Relaxed structures from a DFT study of Cp adsorbed on Al/Sc-terminated Al3Sc(111)

They can include metastable forms and reference structures, such as a clean host or a free molecule. Learned potentials proposed many of the starting structures, and made any amorphous part.

A slab (Al48C5H5Sc16), relaxed in rev-vdW-DF2 with the first 32 atoms held:
74
Lattice="11.5808 0 0 -5.7904 10.0292 0 0 0 22.5" pbc="T T F"
Sc 0 0 6
Al 2.895 0 6
Sc 5.79 0 6
Al 8.686 0 6
Al -1.448 2.507 6
Al 1.448 2.507 6
Al 4.343 2.507 6
Al 7.238 2.507 6
Sc -2.895 5.015 6
Al 0 5.015 6
Sc 2.895 5.015 6
Al 5.79 5.015 6
Al -4.343 7.522 6
Al -1.448 7.522 6
Al 1.448 7.522 6
Al 4.343 7.522 6
Al 1.448 0.836 8.364
Al 4.343 0.836 8.364
Al 7.238 0.836 8.364
Al 10.133 0.836 8.364
Sc 0 3.343 8.364
Al 2.895 3.343 8.364
Sc 5.79 3.343 8.364
Al 8.686 3.343 8.364
Al -1.448 5.85 8.364
Al 1.448 5.85 8.364
Al 4.343 5.85 8.364
Al 7.238 5.85 8.364
Sc -2.895 8.358 8.364
Al 0 8.358 8.364
Sc 2.895 8.358 8.364
Al 5.79 8.358 8.364
Sc 2.893 1.667 10.722
Sc 8.68 1.675 10.731
Al -1.429 4.16 10.748
Sc -0.007 6.69 10.718
Sc 5.793 6.69 10.721
Al 1.473 9.187 10.748
Al -0.009 1.703 10.752
Al 5.793 1.703 10.751
Al 1.455 4.185 10.816
Al 4.329 4.187 10.809
Al 7.211 4.161 10.752
Al -2.898 6.724 10.767
Al 2.894 6.676 10.816
Al -4.316 9.178 10.766
Al -1.482 9.177 10.767
Al 4.31 9.185 10.752
Sc 11.578 0 13.045
Sc -2.894 5.013 13.044
Sc 0.003 10.028 13.045
Al 1.362 2.468 13.125
Al 4.426 2.475 13.117
Al -0.074 4.965 13.116
Al 5.858 4.961 13.117
Al 1.455 7.611 13.116
Al 4.334 7.614 13.125
Al -1.437 2.517 13.264
Al 7.23 2.511 13.271
Al -4.332 7.536 13.285
Al -1.46 7.528 13.284
Al -2.902 10.014 13.286
Al 2.892 10.015 13.263
Sc 2.901 5.008 13.489
C 3.457 3.917 15.716
C 2.055 4.143 15.721
C 4.106 5.184 15.716
C 1.835 5.548 15.716
C 3.104 6.19 15.724
H 3.946 2.95 15.822
H 1.286 3.381 15.826
H 5.177 5.353 15.822
H 0.87 6.043 15.816
H 3.273 7.26 15.826

A slab (Al48C5H5Sc16), relaxed in rev-vdW-DF2 with the first 32 atoms held:
74
Lattice="11.5808 0 0 -5.7904 10.0292 0 0 0 22.5" pbc="T T F"
Sc 0 0 6
Al 2.895 0 6
Sc 5.79 0 6
Al 8.686 0 6
Al -1.448 2.507 6
Al 1.448 2.507 6
Al 4.343 2.507 6
Al 7.238 2.507 6
Sc -2.895 5.015 6
Al 0 5.015 6
Sc 2.895 5.015 6
Al 5.79 5.015 6
Al -4.343 7.522 6
Al -1.448 7.522 6
Al 1.448 7.522 6
Al 4.343 7.522 6
Al 1.448 0.836 8.364
Al 4.343 0.836 8.364
Al 7.238 0.836 8.364
Al 10.133 0.836 8.364
Sc 0 3.343 8.364
Al 2.895 3.343 8.364
Sc 5.79 3.343 8.364
Al 8.686 3.343 8.364
Al -1.448 5.85 8.364
Al 1.448 5.85 8.364
Al 4.343 5.85 8.364
Al 7.238 5.85 8.364
Sc -2.895 8.358 8.364
Al 0 8.358 8.364
Sc 2.895 8.358 8.364
Al 5.79 8.358 8.364
Sc 2.899 1.676 10.718
Sc 8.68 1.675 10.721
Al -1.423 4.174 10.747
Sc -0.004 6.69 10.732
Sc 5.789 6.682 10.721
Al 1.464 9.176 10.747
Al 0 1.662 10.815
Al 5.788 1.71 10.767
Al 1.414 4.169 10.753
Al 4.37 4.163 10.765
Al 7.204 4.162 10.769
Al -2.892 6.719 10.751
Al 2.887 6.718 10.752
Al -4.357 9.203 10.808
Al -1.476 9.175 10.752
Al 4.35 9.198 10.817
Sc -2.893 5.017 13.046
Sc 2.893 5.013 13.044
Sc -0.004 10.027 13.044
Al -1.435 2.603 13.114
Al 1.446 2.595 13.124
Al -4.259 7.495 13.117
Al 4.262 7.478 13.126
Al -2.831 9.978 13.117
Al 2.817 9.975 13.115
Al 4.355 2.523 13.28
Al 7.229 2.511 13.289
Al -0.004 5 13.264
Al 5.782 4.998 13.285
Al -1.453 7.524 13.269
Al 1.46 7.534 13.266
Sc 5.785 10.027 13.487
C 10.358 0.085 15.714
C 1.013 0.631 15.711
C -0.305 1.169 15.716
C 5.318 8.903 15.717
C -4.884 9.242 15.723
H 9.277 0.165 15.82
H 1.935 1.202 15.812
H -0.56 2.222 15.819
H 4.909 7.899 15.825
H -4.055 8.544 15.825

A slab (Al48C5H5Sc16), relaxed in rev-vdW-DF2 with the first 32 atoms held:
74
Lattice="11.5808 0 0 -5.7904 10.0292 0 0 0 22.5" pbc="T T F"
Sc 0 0 6
Al 2.895 0 6
Sc 5.79 0 6
Al 8.686 0 6
Al -1.448 2.507 6
Al 1.448 2.507 6
Al 4.343 2.507 6
Al 7.238 2.507 6
Sc -2.895 5.015 6
Al 0 5.015 6
Sc 2.895 5.015 6
Al 5.79 5.015 6
Al -4.343 7.522 6
Al -1.448 7.522 6
Al 1.448 7.522 6
Al 4.343 7.522 6
Al 1.448 0.836 8.364
Al 4.343 0.836 8.364
Al 7.238 0.836 8.364
Al 10.133 0.836 8.364
Sc 0 3.343 8.364
Al 2.895 3.343 8.364
Sc 5.79 3.343 8.364
Al 8.686 3.343 8.364
Al -1.448 5.85 8.364
Al 1.448 5.85 8.364
Al 4.343 5.85 8.364
Al 7.238 5.85 8.364
Sc -2.895 8.358 8.364
Al 0 8.358 8.364
Sc 2.895 8.358 8.364
Al 5.79 8.358 8.364
Sc 2.898 1.676 10.719
Sc 8.68 1.675 10.721
Al -1.424 4.175 10.746
Sc -0.004 6.689 10.732
Sc 5.788 6.681 10.719
Al 1.463 9.176 10.746
Al -0.001 1.663 10.816
Al 5.788 1.71 10.768
Al 1.415 4.169 10.753
Al 4.37 4.163 10.765
Al 7.204 4.162 10.768
Al -2.893 6.72 10.752
Al 2.887 6.719 10.753
Al -4.358 9.202 10.808
Al -1.477 9.175 10.752
Al 4.35 9.198 10.816
Sc -2.895 5.019 13.046
Sc 2.894 5.014 13.044
Sc -0.005 10.027 13.045
Al -1.437 2.605 13.114
Al 1.446 2.595 13.125
Al -4.263 7.495 13.117
Al 4.264 7.478 13.125
Al -2.833 9.975 13.118
Al 2.815 9.972 13.114
Al 4.354 2.524 13.281
Al 7.229 2.512 13.29
Al -0.005 4.999 13.265
Al 5.781 4.997 13.283
Al -1.453 7.524 13.269
Al 1.459 7.534 13.266
Sc 11.572 0.003 13.486
C 0.907 0.778 15.714
C -0.472 1.135 15.711
C 5.46 8.867 15.715
C -4.799 9.388 15.727
C 4.555 9.967 15.71
H 1.745 1.465 15.818
H -0.866 2.144 15.817
H 5.189 7.818 15.821
H -3.886 8.806 15.829
H 3.473 9.901 15.816
